Relaxed structures from a DFT study of Pd(acac)2 adsorbed on α-cristobalite SiO2(101) with 4.9 single silanols per nm²

They can include metastable forms and reference structures, such as a clean host or a free molecule. Learned potentials proposed many of the starting structures, and made any amorphous part.

A slab (C10H30O68PdSi32), relaxed in r2SCAN+rVV10 with the first 40 atoms held:
141
Lattice="12.8567 0 0 -2.0524 12.6918 0 0 0 32" pbc="T T F"
H 7.08 2.814 5
H 3.353 5.987 5
H -0.375 9.16 5
H 8.755 12.333 5
H 1.73 0.184 5.474
H 10.859 3.357 5.474
H 7.132 6.53 5.474
H 3.405 9.703 5.474
O 5.86 1.102 6.332
O 2.133 4.275 6.332
O 11.262 7.448 6.332
O 7.535 10.621 6.332
Si 6.589 2.542 6.355
Si 2.862 5.715 6.355
Si -0.866 8.888 6.355
Si 8.264 12.061 6.355
Si 2.254 0.294 6.843
O 9.267 0.518 6.773
Si 11.383 3.467 6.843
O 5.539 3.691 6.773
Si 7.656 6.64 6.843
O 1.812 6.864 6.773
Si 3.929 9.813 6.843
O 10.941 10.037 6.773
O 0 2.816 6.898
O 9.129 5.989 6.898
O 5.402 9.162 6.898
O 1.675 12.335 6.898
Si 5.232 0.017 7.345
O 2.383 1.84 7.29
Si 1.505 3.19 7.345
O 11.512 5.013 7.29
Si 10.634 6.363 7.345
O 7.785 8.186 7.29
Si 6.907 9.536 7.345
O 4.058 11.358 7.29
O 7.806 2.577 7.414
O 4.078 5.75 7.414
O 0.351 8.923 7.414
O 9.48 12.096 7.414
Si 9.101 1.721 7.849
Si 5.373 4.892 7.844
O 10.411 2.668 7.866
O 6.681 5.842 7.865
Si 1.651 8.065 7.852
O 2.954 9.02 7.865
Si 10.78 11.24 7.856
O -0.772 12.191 7.865
O 5.273 0.653 8.821
O 1.582 3.809 8.829
O 10.681 6.968 8.845
O 6.92 10.157 8.837
O 8.862 1.168 9.347
O 5.121 4.31 9.325
O 1.455 7.498 9.352
O 10.586 10.702 9.37
O 0.162 2.11 10.229
Si 4.646 0.376 10.274
Si 0.945 3.53 10.278
O 9.249 5.283 10.258
Si 10.054 6.688 10.305
O 5.525 8.457 10.276
Si 6.297 9.88 10.3
O 1.839 11.633 10.256
O 3.598 1.549 10.623
O -0.091 4.726 10.59
O 9.037 7.89 10.662
O 5.281 11.073 10.687
Si 5.679 4.468 10.832
Si 9.407 1.328 10.859
O 7.147 3.808 10.918
Si 1.962 7.662 10.88
Si 11.089 10.864 10.902
O 10.883 0.685 10.955
O 3.433 7.027 11.068
O -0.287 10.248 11.078
Si 12.395 1.107 11.33
O 9.519 2.871 11.332
Si 8.647 4.232 11.34
O 5.832 6.024 11.251
O 2.064 9.216 11.319
O 5.825 0.409 11.373
O 2.089 3.526 11.418
O 11.211 6.651 11.439
Si 4.973 7.392 11.372
O 7.478 9.857 11.403
Si 1.257 10.617 11.372
O -1.682 12.412 11.375
O 8.431 0.505 11.848
Si 3.42 2.673 11.779
O 4.671 3.697 11.825
Si -0.293 5.816 11.772
O 0.932 6.872 11.84
Si 8.812 9.03 11.793
Si 5.075 12.242 11.795
O 10.075 10.039 11.854
O 12.475 1.932 12.733
O 8.722 4.867 12.834
O 1.504 11.367 12.798
O 5.079 8.006 12.871
H 8.394 5.766 12.953
H -0.46 4.071 13.118
H 3.254 0.994 13.239
O 3.273 1.959 13.225
O -0.401 5.034 13.189
H 5.945 8.288 13.188
O 8.54 8.299 13.215
O 4.869 11.643 13.287
H 3.962 11.388 13.489
H 12.242 1.464 13.553
H 1.136 10.933 13.598
H 2.601 8.869 13.836
H 9.165 8.487 13.944
H 7.356 12.621 14.039
H 10.296 5.952 14.302
H 2.466 7.365 14.756
C 2.224 8.425 14.759
O 0.407 9.904 14.805
H 1.763 2.288 14.885
C 0.752 8.667 14.883
O 10.622 8.664 14.927
Pd -1.49 10.507 14.921
O 9.472 11.06 14.954
C -0.111 7.592 15.083
C 11.349 7.62 15.094
O -0.748 12.334 15.131
C 7.633 12.492 15.09
H 0.343 6.616 15.163
C 9.108 12.257 15.176
C 10.58 6.352 15.278
C 0.567 0.63 15.451
C 12.018 0.644 15.456
H 7.09 11.621 15.452
H 9.381 0.695 15.629
H 2.743 8.916 15.586
H 11.544 1.574 15.74
C 1.307 1.887 15.793
H 11.181 5.592 15.772
H 9.671 6.551 15.847
H 0.653 2.634 16.237
H 2.122 1.65 16.477

A slab (C10H30O68PdSi32), relaxed in r2SCAN+rVV10 with the first 40 atoms held:
141
Lattice="12.8567 0 0 -2.0524 12.6918 0 0 0 32" pbc="T T F"
H 7.08 2.814 5
H 3.353 5.987 5
H -0.375 9.16 5
H 8.755 12.333 5
H 1.73 0.184 5.474
H 10.859 3.357 5.474
H 7.132 6.53 5.474
H 3.405 9.703 5.474
O 5.86 1.102 6.332
O 2.133 4.275 6.332
O 11.262 7.448 6.332
O 7.535 10.621 6.332
Si 6.589 2.542 6.355
Si 2.862 5.715 6.355
Si -0.866 8.888 6.355
Si 8.264 12.061 6.355
Si 2.254 0.294 6.843
O 9.267 0.518 6.773
Si 11.383 3.467 6.843
O 5.539 3.691 6.773
Si 7.656 6.64 6.843
O 1.812 6.864 6.773
Si 3.929 9.813 6.843
O 10.941 10.037 6.773
O 0 2.816 6.898
O 9.129 5.989 6.898
O 5.402 9.162 6.898
O 1.675 12.335 6.898
Si 5.232 0.017 7.345
O 2.383 1.84 7.29
Si 1.505 3.19 7.345
O 11.512 5.013 7.29
Si 10.634 6.363 7.345
O 7.785 8.186 7.29
Si 6.907 9.536 7.345
O 4.058 11.358 7.29
O 7.806 2.577 7.414
O 4.078 5.75 7.414
O 0.351 8.923 7.414
O 9.48 12.096 7.414
Si 5.372 4.89 7.84
Si 9.102 1.722 7.853
O 10.41 2.669 7.865
O 6.679 5.842 7.866
Si 1.652 8.065 7.852
O 2.953 9.021 7.863
Si 10.78 11.24 7.858
O -0.772 12.191 7.864
O 5.254 0.665 8.817
O 1.552 3.808 8.832
O 10.71 6.984 8.829
O 6.912 10.156 8.842
O 5.126 4.276 9.309
O 8.872 1.191 9.362
O 1.467 7.495 9.351
O 10.59 10.703 9.375
O 9.232 5.313 10.207
O 1.77 11.659 10.222
Si 4.594 0.393 10.256
O 0.116 2.139 10.262
Si 0.91 3.552 10.286
Si 10.047 6.714 10.268
O 5.479 8.503 10.289
Si 6.275 9.913 10.307
O 3.559 1.579 10.61
O -0.111 4.76 10.605
O 9.03 7.933 10.568
O 5.282 11.125 10.689
Si 5.662 4.477 10.816
Si 9.376 1.374 10.889
Si 1.948 7.691 10.886
Si 11.058 10.883 10.917
O 10.842 0.725 11.041
O 7.133 3.825 10.958
O 3.413 7.057 11.119
O -0.315 10.295 11.147
O 5.811 6.042 11.17
O 9.502 2.927 11.341
Si 8.637 4.292 11.31
O 2.061 9.256 11.275
O 5.759 0.409 11.368
Si 12.364 1.143 11.383
O 2.066 3.559 11.415
O 11.174 6.689 11.423
Si 4.965 7.405 11.369
O 7.458 9.877 11.419
Si 1.241 10.64 11.371
O -1.732 12.433 11.38
Si 8.789 9.018 11.742
Si 3.391 2.701 11.772
O 4.653 3.718 11.821
Si -0.327 5.862 11.774
O 0.89 6.926 11.832
Si 5.03 12.281 11.802
O 8.352 0.592 11.864
O 10.037 10.044 11.857
O 8.714 5.131 12.709
O 12.516 1.945 12.785
O 1.451 11.346 12.831
O 5.182 7.953 12.883
H 8.712 7.247 13.074
H 6.102 8.086 13.142
O 8.527 8.197 13.131
H 3.161 1.04 13.234
O 3.281 1.996 13.226
H -0.445 4.161 13.211
O -0.471 5.128 13.208
H 2.356 11.347 13.175
O 4.697 11.637 13.246
H 8.488 4.671 13.536
H 12.205 1.514 13.604
H -1.236 12.212 13.926
H 5.311 11.82 13.982
H 5.53 2.928 14.179
H -1.452 10.569 14.565
H 5.788 9.636 14.69
C -1.656 11.622 14.742
O 11.471 0.447 14.84
H 10.97 5.486 14.895
C 9.734 11.896 14.873
Pd 9.59 1.095 14.985
O 7.71 1.693 15.04
C 8.847 10.832 15.047
O 6.751 11.965 14.998
H 9.28 9.843 15.087
C 7.455 10.9 15.113
C 7.374 2.903 15.233
O 10.376 2.904 15.184
C 5.9 3.157 15.181
H 7.248 8.764 15.237
H 5.648 4.186 15.426
C 6.65 9.662 15.358
C 9.665 3.918 15.474
C 8.259 3.97 15.473
H 7.809 4.92 15.73
H -1.152 11.937 15.659
C 10.438 5.161 15.792
H 5.388 2.475 15.861
H 9.794 5.959 16.153
H 6.26 9.706 16.379
H 11.196 4.928 16.541

A slab (C10H30O68PdSi32), relaxed in r2SCAN+rVV10 with the first 40 atoms held:
141
Lattice="12.8567 0 0 -2.0524 12.6918 0 0 0 32" pbc="T T F"
H 7.08 2.814 5
H 3.353 5.987 5
H -0.375 9.16 5
H 8.755 12.333 5
H 1.73 0.184 5.474
H 10.859 3.357 5.474
H 7.132 6.53 5.474
H 3.405 9.703 5.474
O 5.86 1.102 6.332
O 2.133 4.275 6.332
O 11.262 7.448 6.332
O 7.535 10.621 6.332
Si 6.589 2.542 6.355
Si 2.862 5.715 6.355
Si -0.866 8.888 6.355
Si 8.264 12.061 6.355
Si 2.254 0.294 6.843
O 9.267 0.518 6.773
Si 11.383 3.467 6.843
O 5.539 3.691 6.773
Si 7.656 6.64 6.843
O 1.812 6.864 6.773
Si 3.929 9.813 6.843
O 10.941 10.037 6.773
O 0 2.816 6.898
O 9.129 5.989 6.898
O 5.402 9.162 6.898
O 1.675 12.335 6.898
Si 5.232 0.017 7.345
O 2.383 1.84 7.29
Si 1.505 3.19 7.345
O 11.512 5.013 7.29
Si 10.634 6.363 7.345
O 7.785 8.186 7.29
Si 6.907 9.536 7.345
O 4.058 11.358 7.29
O 7.806 2.577 7.414
O 4.078 5.75 7.414
O 0.351 8.923 7.414
O 9.48 12.096 7.414
Si 9.101 1.716 7.846
Si 5.378 4.89 7.845
O 10.407 2.67 7.865
O 6.678 5.849 7.865
Si 1.653 8.067 7.854
O 2.954 9.022 7.864
Si 10.779 11.239 7.855
O -0.773 12.192 7.865
O 5.266 0.667 8.816
O 1.548 3.811 8.835
O 10.647 6.989 8.837
O 6.9 10.209 8.807
O 8.872 1.117 9.325
O 5.187 4.278 9.326
O 1.484 7.508 9.363
O 10.596 10.682 9.365
Si 4.642 0.421 10.275
O 0.131 2.155 10.297
Si 0.925 3.563 10.299
O 9.237 5.337 10.301
Si 10.026 6.75 10.308
O 5.54 8.535 10.276
Si 6.29 9.973 10.277
O 1.83 11.683 10.274
O 3.601 1.607 10.617
O -0.104 4.763 10.635
O 9.024 7.961 10.678
O 5.255 11.147 10.665
Si 9.439 1.306 10.826
Si 5.712 4.489 10.84
O 10.905 0.65 10.947
Si 1.988 7.702 10.891
Si -1.745 10.868 10.89
O 7.177 3.848 11.052
O 3.464 7.077 11.111
O -0.268 10.246 11.079
O 9.595 2.875 11.185
O 5.842 6.06 11.181
Si 5.022 7.439 11.341
O 2.096 9.258 11.313
O 7.514 10.021 11.321
O -1.635 12.421 11.327
O 5.819 0.48 11.375
Si 12.402 1.09 11.371
O 2.086 3.576 11.424
Si 8.715 4.22 11.357
O 11.216 6.74 11.407
Si 1.27 10.646 11.381
O 8.43 0.561 11.843
Si 3.418 2.723 11.78
O 4.666 3.758 11.83
Si -0.307 5.894 11.771
O 0.951 6.911 11.847
Si 8.787 9.137 11.772
Si 5.071 12.306 11.791
O 10.102 10.072 11.872
O 5.363 8.077 12.801
O 1.501 11.396 12.809
O 12.482 1.68 12.878
O 8.859 4.772 12.88
H -0.378 2.632 13.027
H 3.323 1.058 13.248
O 3.27 2.02 13.231
H 9.757 4.785 13.229
O -0.522 5.103 13.177
O 8.45 8.533 13.243
H 7.513 8.305 13.326
O 4.847 11.691 13.273
H 3.95 11.392 13.462
H 4.957 7.681 13.59
H 1.172 10.941 13.615
H -1.023 12.003 13.838
H -0.361 5.641 13.974
H 4.272 4.707 14.166
H 9.586 6.747 14.335
O 0.363 10.021 14.836
H 5.532 10.085 14.85
C -1.39 11.574 14.773
H 10.383 11.646 14.785
C -0.916 10.161 14.908
O 2.113 6.465 14.998
O -0.432 7.211 14.965
Pd 1.263 8.248 14.956
C 11.278 7.762 15.115
C 11.022 9.135 15.104
O 2.95 9.278 15.146
C 3.832 4.884 15.153
C 3.349 6.3 15.23
H 9.982 9.42 15.168
H 3.003 4.19 15.271
C 10.135 6.809 15.277
C 4.274 7.324 15.512
C 4.042 8.708 15.477
H 10.498 5.824 15.565
H -0.973 12.178 15.582
H 5.268 7.006 15.798
C 5.172 9.643 15.783
H 4.606 4.686 15.894
H 9.431 7.179 16.022
H 5.994 9.134 16.281
H 4.809 10.463 16.402

A slab (C10H30O68PdSi32), relaxed in r2SCAN+rVV10 with the first 40 atoms held:
141
Lattice="12.8567 0 0 -2.0524 12.6918 0 0 0 32" pbc="T T F"
H 7.08 2.814 5
H 3.353 5.987 5
H -0.375 9.16 5
H 8.755 12.333 5
H 1.73 0.184 5.474
H 10.859 3.357 5.474
H 7.132 6.53 5.474
H 3.405 9.703 5.474
O 5.86 1.102 6.332
O 2.133 4.275 6.332
O 11.262 7.448 6.332
O 7.535 10.621 6.332
Si 6.589 2.542 6.355
Si 2.862 5.715 6.355
Si -0.866 8.888 6.355
Si 8.264 12.061 6.355
Si 2.254 0.294 6.843
O 9.267 0.518 6.773
Si 11.383 3.467 6.843
O 5.539 3.691 6.773
Si 7.656 6.64 6.843
O 1.812 6.864 6.773
Si 3.929 9.813 6.843
O 10.941 10.037 6.773
O 0 2.816 6.898
O 9.129 5.989 6.898
O 5.402 9.162 6.898
O 1.675 12.335 6.898
Si 5.232 0.017 7.345
O 2.383 1.84 7.29
Si 1.505 3.19 7.345
O 11.512 5.013 7.29
Si 10.634 6.363 7.345
O 7.785 8.186 7.29
Si 6.907 9.536 7.345
O 4.058 11.358 7.29
O 7.806 2.577 7.414
O 4.078 5.75 7.414
O 0.351 8.923 7.414
O 9.48 12.096 7.414
Si 9.1 1.717 7.841
O 10.407 2.669 7.866
Si 5.379 4.892 7.852
O 6.68 5.848 7.863
Si 1.651 8.067 7.858
O 2.955 9.018 7.864
Si 10.776 11.241 7.853
O -0.772 12.188 7.865
O 5.279 0.634 8.833
O 1.582 3.811 8.829
O 10.639 6.983 8.842
O 6.93 10.183 8.818
O 8.852 1.103 9.309
O 5.195 4.321 9.351
O 1.46 7.529 9.375
O 10.546 10.709 9.361
O 0.103 2.139 10.206
O 5.497 8.486 10.222
Si 4.638 0.378 10.287
Si 0.918 3.54 10.267
O 9.207 5.329 10.289
Si 10.003 6.738 10.308
Si 6.27 9.91 10.257
O 1.791 11.657 10.263
O 3.617 1.587 10.606
O -0.098 4.759 10.568
O 5.235 11.097 10.609
O 9.01 7.951 10.689
Si 9.39 1.302 10.816
Si 5.676 4.517 10.886
Si 1.929 7.709 10.916
Si 11.051 10.891 10.888
O 10.86 0.65 10.955
O -0.34 10.242 11.04
O 7.141 3.883 11.119
O 3.412 7.12 11.145
O 9.539 2.867 11.171
Si 12.364 1.118 11.308
O 5.789 6.082 11.275
O -1.679 12.444 11.34
O 5.794 0.384 11.415
O 2.045 3.515 11.424
Si 8.693 4.231 11.37
O 11.186 6.702 11.419
Si 4.968 7.466 11.371
O 1.997 9.259 11.379
O 7.434 9.925 11.37
Si 1.182 10.66 11.383
Si -0.339 5.844 11.742
O 8.381 0.544 11.822
Si 3.401 2.689 11.775
O 4.618 3.753 11.832
Si 8.759 9.106 11.803
Si 5.067 12.219 11.771
O 0.908 6.87 11.857
O 10.027 10.109 11.864
O 12.439 1.954 12.708
O 5.175 8.172 12.831
O 1.333 11.461 12.786
O 8.91 4.778 12.883
H -0.417 4.072 13.073
H 9.83 4.915 13.141
O -0.601 5.023 13.131
H 3.283 0.988 13.212
O 3.257 1.955 13.209
H 6.079 8.175 13.177
O 8.426 8.462 13.247
H 4.82 10.559 13.231
O 4.958 11.512 13.225
H 12.207 1.492 13.532
H 1.023 11.029 13.605
H 2.489 9.012 13.907
H 9.046 8.634 13.981
H 7.156 12.275 14.244
H 2.298 7.397 14.618
H 9.53 6.443 14.712
C 2.083 8.454 14.753
O 0.292 9.96 14.845
H 1.831 2.292 14.893
C 0.615 8.718 14.883
O 10.487 8.771 15.001
Pd -1.592 10.597 14.988
O 9.381 11.183 15.041
H 0.172 6.664 15.103
C -0.266 7.65 15.059
C 11.197 7.71 15.121
H 10.999 5.573 15.24
O -0.817 12.411 15.185
C 9.037 12.392 15.23
C 7.56 12.631 15.193
H 9.359 0.989 15.321
C 10.399 6.469 15.37
C 0.516 0.73 15.469
C 11.967 0.773 15.464
H 2.592 8.816 15.649
H 11.51 1.721 15.715
C 1.282 1.978 15.784
H 7.08 12.041 15.975
H 0.631 2.78 16.123
H 10.021 6.507 16.396
H 2.026 1.757 16.55
